Relaxed surfaces of Mg3Hf5B8 (P-3m1)

Miller indices refer to the conventional cell with roughly a = 3.1 Å, c = 24.2 Å. A slab's termination, or an adsorbate's site, needn't be the most stable one. Unless it was free, the lattice is the bulk crystal's, which may come from another functional.

A (0001) slab (8 B, 5 Hf and 3 Mg atoms), relaxed in r2SCAN with the first 12 atoms held:
16
Lattice="3.1481 0 0 -1.5741 2.7263 0 0 0 36.6102" pbc="T T F"
B 1.574 0.909 11.785
B 0 1.818 11.791
Hf 0 0 13.529
B 1.574 0.909 15.267
B 0 1.818 15.268
Hf 0 0 17.004
B 1.574 0.909 18.741
B 0 1.818 18.742
Hf 0 0 20.48
B 1.574 0.909 22.218
B 0 1.818 22.224
Hf 0 0 23.906
Mg 0 1.818 7.465
Hf 0 0 10.106
Mg 1.574 0.909 26.541
Mg 0 0 29.189
